Relaxed surfaces of ScHf2N3 (P-3m1)

Miller indices refer to the conventional cell with roughly a = 3.2 Å, c = 7.8 Å. A slab's termination, or an adsorbate's site, needn't be the most stable one. Unless it was free, the lattice is the bulk crystal's, which may come from another functional.

A (10-12) slab with F added as an adsorbate (FHf16N24Sc8), relaxed in r2SCAN with the first 24 atoms held:
49
Lattice="6.3843 0 0 0 9.5794 0 0 0 21.7943" pbc="T T F"
N 1.596 1.601 6.224
N 4.788 1.601 6.224
N 1.596 4.74 6.248
N 4.788 4.74 6.248
Sc 0 6.369 6.336
Sc 3.192 6.369 6.336
N 1.596 8.024 6.274
N 4.788 8.024 6.274
Hf 0 0.001 6.366
Hf 3.192 0.001 6.366
Hf 0 3.21 6.375
Hf 3.192 3.21 6.375
N 0 3.19 8.444
N 3.192 3.19 8.444
N 0 6.388 8.443
N 3.192 6.388 8.443
N 0 9.578 8.418
N 3.192 9.578 8.418
Hf 1.596 1.6 8.584
Hf 4.788 1.6 8.584
Sc 1.596 4.817 8.574
Sc 4.788 4.817 8.574
Hf 1.596 7.95 8.583
Hf 4.788 7.95 8.583
Hf 0.017 0.018 10.727
Hf 3.176 0.018 10.728
Sc 3.194 3.174 10.717
Sc 6.382 3.174 10.717
Hf 0.016 6.407 10.713
Hf 3.176 6.406 10.713
N 4.788 1.588 10.848
N 1.596 1.595 10.854
N 1.596 4.806 10.856
N 4.788 4.812 10.859
N 1.596 7.984 10.904
N 4.788 7.987 10.888
Hf 1.596 4.777 12.923
Hf 4.788 4.776 12.918
Hf 4.788 7.996 12.94
Sc 1.596 1.62 12.966
Sc 4.788 1.615 12.958
N 0 3.253 13.037
N 3.191 3.253 13.037
N 3.2 6.378 13.025
N 6.377 6.379 13.026
N 3.203 9.554 12.986
N 6.373 9.553 12.987
Hf 1.596 8.002 13.206
F 1.599 8.004 15.156

A (10-12) slab with F added as an adsorbate (FHf16N24Sc8), relaxed in r2SCAN with the first 24 atoms held:
49
Lattice="6.3843 0 0 0 9.5794 0 0 0 21.7943" pbc="T T F"
N 1.596 1.601 6.224
N 4.788 1.601 6.224
N 1.596 4.74 6.248
N 4.788 4.74 6.248
Sc 0 6.369 6.336
Sc 3.192 6.369 6.336
N 1.596 8.024 6.274
N 4.788 8.024 6.274
Hf 0 0.001 6.366
Hf 3.192 0.001 6.366
Hf 0 3.21 6.375
Hf 3.192 3.21 6.375
N 0 3.19 8.444
N 3.192 3.19 8.444
N 0 6.388 8.443
N 3.192 6.388 8.443
N 0 9.578 8.418
N 3.192 9.578 8.418
Hf 1.596 1.6 8.584
Hf 4.788 1.6 8.584
Sc 1.596 4.817 8.574
Sc 4.788 4.817 8.574
Hf 1.596 7.95 8.583
Hf 4.788 7.95 8.583
Hf 0.013 0.051 10.726
Hf 3.18 0.051 10.726
Sc 0.015 3.159 10.737
Sc 3.177 3.159 10.737
Hf 3.193 6.388 10.707
Hf 6.383 6.388 10.707
N 1.596 1.585 10.854
N 4.788 1.596 10.862
N 1.596 4.804 10.859
N 4.788 4.807 10.854
N 1.596 7.988 10.888
N 4.788 7.985 10.882
Hf 1.596 4.772 12.93
Hf 4.788 4.771 12.923
Hf 1.596 7.995 12.942
Hf 4.788 7.994 12.935
Sc 4.788 1.619 12.98
N 3.207 3.274 13.019
N 6.369 3.274 13.019
N 3.207 9.523 12.985
N 6.369 9.523 12.985
N 0.004 6.386 13.052
N 3.188 6.386 13.052
Sc 1.596 1.611 13.261
F 1.596 1.542 15.153
